Relaxed structures from a DFT study of interstitial F in amorphous Ga-Zn oxide (Ga:Zn = 5:1)

They can include metastable forms and reference structures, such as a clean host or a free molecule. Learned potentials proposed many of the starting structures, and made any amorphous part.

A periodic cell (FGa60O102Zn12, charge -1), relaxed in r2SCAN:
175
Lattice="12.8622 0 0 0 12.8622 0 0 0 12.8622" pbc="T T T"
Ga 4.393 1.585 0.075
O 9.6 8.223 0.114
O 10.569 0.944 0.193
O 2.644 2.148 0.179
Ga 9.303 4.24 0.2
O 12.276 6.536 0.17
O 7.562 0.843 0.371
O 6.705 8.261 0.446
O 2.125 5.718 0.482
Ga 2.53 9.884 0.521
O 7.968 5.504 0.63
O 4.934 5.945 0.627
Ga 8.212 7.249 0.935
O 1.088 8.733 0.854
O 3.842 8.661 1.033
Ga 9.882 9.875 0.976
O 5.725 11.018 0.992
O 0.429 0.34 1.132
O 2.82 11.546 1.281
O 8.971 2.889 1.523
O 0.431 3.876 1.512
Ga 11.544 0.685 1.723
O 10.547 4.865 1.662
Ga 3.529 5.51 1.666
Ga 6.684 9.643 1.748
Ga 12.285 5.445 1.752
O 8.355 10.459 1.828
O 4.638 1.053 1.873
Ga 7.572 1.754 1.98
Zn 4.58 11.991 2.199
O 10.992 9.275 2.326
Zn 12.773 8.433 2.379
O 10.799 12.072 2.433
Ga 1.615 12.46 2.423
O 3.38 3.797 2.469
O 6.388 3.049 2.631
O 8.422 7.782 2.671
Ga 1.568 3.199 2.753
Ga 10.188 3.429 2.848
O 0.591 10.983 2.879
Ga 4.654 2.512 2.984
Zn 4.065 8.313 2.982
O 11.355 1.982 3.056
O 0.143 6.569 3.053
Zn 8.99 11.819 3.11
O 1.78 1.458 3.241
O 5.917 8.835 3.209
O 7.719 0.395 3.25
O 5.971 5.899 3.254
O 3.315 6.455 3.268
Ga 11.7 10.861 3.59
Ga 7.109 4.429 3.759
Ga 9.584 8.734 3.835
F 8.588 3.171 4.024
Ga 6.981 7.403 4.038
O 5.314 11.757 4.038
O 2.551 12.063 4.109
O 3.202 9.529 4.207
O 1.123 4.228 4.275
O 10.834 4.402 4.33
O 12.735 9.224 4.322
O 9.982 10.518 4.34
Ga 1.922 5.922 4.419
Ga 1.52 10.238 4.395
O 8.143 5.769 4.508
O 4.262 1.915 4.734
O 10.628 7.421 4.698
Ga 6.751 12.651 4.713
Ga 2.748 0.884 4.762
Ga 4.825 5.677 4.758
Zn 11.331 1.278 4.9
O 8.11 8.557 5.048
O 12.126 12.319 5.004
O 5.807 4.075 5.057
Ga 9.834 5.796 5.076
Ga 4.396 10.595 5.14
Ga 12.433 7.548 5.161
Ga 12.396 4.207 5.27
O 1.442 7.386 5.356
O 5.573 7.137 5.555
O 9.667 0.708 5.653
O 3.273 5.283 5.692
O 7.798 11.488 5.693
Zn 9.884 11.674 5.996
O 6.559 1.069 6.061
Ga 5.526 2.628 6.094
O 12.364 2.596 6.133
O 12.383 5.786 6.14
Ga 7.34 9.77 6.154
O 1.728 0.928 6.29
O 5.527 9.632 6.263
O 1.252 10.632 6.261
Ga 0.518 12.359 6.322
Ga 8.341 1.338 6.725
O 3.79 11.528 6.673
O 7.94 3.092 6.936
O 9.945 5.532 6.921
O 3.083 8.647 7.042
Ga 4.818 7.946 7.054
O 12.453 8.049 7.125
O 10.662 10.328 7.11
Ga 0.952 2.331 7.243
Ga 1.499 7.696 7.233
Ga 3.386 4.969 7.531
O 4.723 3.318 7.593
Ga 11.404 6.529 7.7
Zn 12.463 10.106 7.703
Ga 2.569 10.323 7.664
Ga 9.036 4.206 7.775
O 7.858 9.2 7.843
O 2.064 3.651 7.927
O 12.829 12.141 8.03
O 4.693 6.211 8.124
Ga 4.92 11.764 8.143
O 8.847 0.483 8.308
O 1.972 6.264 8.26
Ga 9.626 9.416 8.255
O 10.083 7.665 8.645
O 1.175 9.389 8.727
O 6.556 11.26 8.709
O 4.531 0.544 8.764
O 5.103 8.615 8.846
O 0.707 1.754 8.975
O 10.119 3.28 8.98
O 8.124 5.277 9.008
Ga 4.861 2.3 9.132
O 12.106 5.682 9.195
O 3.531 10.886 9.196
Ga 6.677 9.489 9.393
Ga 9.809 1.534 9.451
Zn 8.105 12.045 9.602
Ga 0.118 0.014 9.726
Ga 8.768 6.898 9.721
Ga 1.848 3 9.754
Ga 0.982 6.002 9.777
Ga 5.379 6.863 9.795
O 9.511 10.494 9.763
O 6.538 2.523 9.873
Ga 7.104 4.272 10.143
O 7.218 7.782 10.097
O 11.334 0.855 10.287
O 3.458 2.376 10.312
Zn 10.863 4.649 10.271
Zn 3.424 0.151 10.355
Ga 3.951 9.477 10.439
O 12.564 11.09 10.461
Ga 0.733 9.416 10.575
O 1.46 4.511 10.714
O 5.811 5.353 10.775
O 1.143 7.471 10.911
O 1.605 0.025 10.952
O 8.784 1.161 10.962
O 5.588 10.117 11.004
Ga 10.895 10.51 10.958
O 9.884 6.24 11.066
O 4.298 7.704 11.126
O 11.755 8.857 11.221
O 2.386 9.849 11.497
O 7.696 11.738 11.504
Ga 7.217 2.015 11.707
O 8.008 3.725 11.688
O 4.764 0.106 11.84
Ga 11.38 2.011 11.799
O 0.293 2.35 11.862
O 10.717 3.702 11.919
Ga 10.961 7.395 12.013
Ga 5.983 11.557 12.11
Ga 9.029 12.753 12.406
Ga 1.333 0.981 12.495
O 10.194 11.164 12.542
O 5.72 2.794 12.608
Zn 1.425 3.897 12.614
Ga 1.185 7.159 12.734
Zn 6.229 4.718 12.758
Ga 5.001 7.672 12.835

A periodic cell (FGa60O102Zn12, charge -1), relaxed in HSE06:
175
Lattice="12.8622 0 0 0 12.8622 0 0 0 12.8622" pbc="T T T"
Ga 4.38 1.587 0.078
O 9.606 8.234 0.11
O 10.566 0.945 0.204
O 2.635 2.15 0.168
Ga 9.284 4.239 0.202
O 12.267 6.546 0.152
O 7.56 0.853 0.383
O 2.147 5.718 0.403
O 6.712 8.272 0.437
Ga 2.534 9.885 0.511
O 7.967 5.522 0.616
O 4.954 5.965 0.663
O 1.102 8.723 0.823
Ga 8.218 7.262 0.917
O 3.861 8.694 1.025
Ga 9.861 9.886 0.973
O 5.737 11.027 0.995
O 0.433 0.337 1.142
O 2.813 11.537 1.289
O 8.945 2.898 1.536
O 0.436 3.95 1.534
O 10.527 4.844 1.64
Ga 3.507 5.525 1.64
Ga 11.547 0.675 1.723
Ga 12.232 5.48 1.748
Ga 6.674 9.638 1.748
O 8.342 10.453 1.837
O 4.621 1.058 1.875
Ga 7.569 1.744 1.997
Zn 4.578 11.99 2.2
Zn 12.756 8.481 2.316
O 10.976 9.304 2.317
O 10.801 12.076 2.446
Ga 1.619 12.46 2.426
O 3.38 3.812 2.455
O 6.386 3.034 2.674
Ga 1.573 3.232 2.743
O 8.43 7.787 2.654
Ga 10.197 3.418 2.835
O 0.592 10.993 2.895
O 11.354 1.973 3.048
Ga 4.637 2.52 2.967
Zn 4.042 8.303 2.986
O 12.815 6.643 3.051
Zn 8.994 11.806 3.112
O 1.777 1.493 3.232
O 3.197 6.521 3.151
O 5.911 8.792 3.189
O 7.719 0.385 3.26
O 5.932 5.863 3.38
Ga 11.702 10.862 3.595
Ga 7.145 4.39 3.775
Ga 9.593 8.73 3.836
F 8.623 3.144 4.038
Ga 7.006 7.398 4.005
O 5.308 11.762 4.051
O 2.557 12.098 4.101
O 3.201 9.552 4.21
O 1.171 4.264 4.278
O 10.861 4.406 4.296
O 12.76 9.196 4.296
O 9.998 10.509 4.344
O 8.184 5.759 4.436
Ga 1.511 10.224 4.393
Ga 2.114 5.862 4.477
Ga 2.731 0.92 4.746
O 4.253 1.954 4.732
O 10.611 7.433 4.725
Ga 6.759 12.633 4.72
Zn 11.328 1.269 4.9
Ga 5.056 5.614 5.017
Ga 12.472 7.439 4.977
O 8.099 8.563 5.021
O 12.14 12.319 5.01
Ga 9.855 5.789 5.061
O 5.984 4.027 5.194
Ga 12.422 4.214 5.236
Ga 4.369 10.625 5.155
O 1.473 7.306 5.32
O 9.673 0.69 5.671
O 3.405 5.245 5.722
O 5.688 7.149 5.692
O 7.798 11.459 5.679
Zn 9.88 11.655 5.995
O 6.567 1.034 6.08
Ga 5.515 2.564 6.122
O 12.385 2.611 6.103
O 12.366 5.789 6.094
Ga 7.317 9.748 6.141
O 1.252 10.63 6.249
O 1.724 0.937 6.279
O 5.504 9.649 6.26
Ga 0.531 12.356 6.326
Ga 8.353 1.313 6.745
O 3.764 11.518 6.701
O 9.948 5.52 6.901
O 7.981 3.053 6.988
O 3.056 8.628 7.049
Ga 4.806 7.979 7.089
O 12.484 8.037 7.085
O 10.654 10.343 7.141
Ga 0.942 2.326 7.239
Ga 1.48 7.652 7.17
O 4.724 3.284 7.609
Ga 3.388 4.958 7.586
Ga 11.407 6.555 7.649
Zn 12.468 10.066 7.644
Ga 2.542 10.303 7.682
Ga 9.068 4.196 7.777
O 7.847 9.207 7.833
O 2.069 3.639 7.913
O 12.853 12.139 8.031
O 1.96 6.245 8.23
O 4.678 6.2 8.161
Ga 4.895 11.748 8.166
O 8.853 0.475 8.335
Ga 9.611 9.417 8.255
O 10.067 7.664 8.605
O 1.154 9.422 8.737
O 6.538 11.245 8.705
O 4.529 0.529 8.791
O 5.091 8.612 8.861
O 0.693 1.767 8.969
O 10.145 3.276 8.983
O 8.139 5.257 9.009
Ga 4.861 2.283 9.152
O 12.092 5.702 9.155
O 3.524 10.862 9.203
Ga 6.669 9.48 9.386
Ga 9.806 1.542 9.464
Zn 8.093 12.026 9.589
Ga 0.102 0.015 9.723
Ga 1.841 3.003 9.737
Ga 0.959 6.01 9.748
Ga 8.769 6.893 9.69
Ga 5.382 6.859 9.812
O 9.492 10.471 9.776
O 6.527 2.521 9.899
Ga 7.107 4.266 10.139
O 7.215 7.77 10.068
O 11.333 0.872 10.293
O 3.444 2.384 10.303
Zn 10.867 4.664 10.26
Zn 3.407 0.162 10.375
Ga 3.952 9.475 10.453
O 12.547 11.113 10.488
Ga 0.722 9.44 10.569
O 1.417 4.508 10.679
O 5.816 5.346 10.772
O 1.124 7.473 10.883
O 1.582 0.055 10.953
O 8.8 1.207 10.991
O 9.892 6.269 11.038
O 5.59 10.12 11.005
Ga 10.883 10.521 10.961
O 4.313 7.708 11.138
O 11.753 8.877 11.22
O 2.382 9.847 11.492
O 7.673 11.793 11.49
Ga 7.211 2.026 11.726
O 7.982 3.738 11.701
Ga 11.354 2.022 11.806
O 4.745 0.102 11.857
O 0.26 2.364 11.911
O 10.684 3.708 11.905
Ga 10.958 7.413 11.996
Ga 5.976 11.561 12.11
Ga 9.02 12.775 12.403
Ga 1.312 0.996 12.5
O 10.16 11.172 12.536
O 5.709 2.792 12.626
Zn 1.4 3.916 12.601
Zn 6.217 4.729 12.743
Ga 1.178 7.152 12.699
Ga 5.004 7.681 12.848
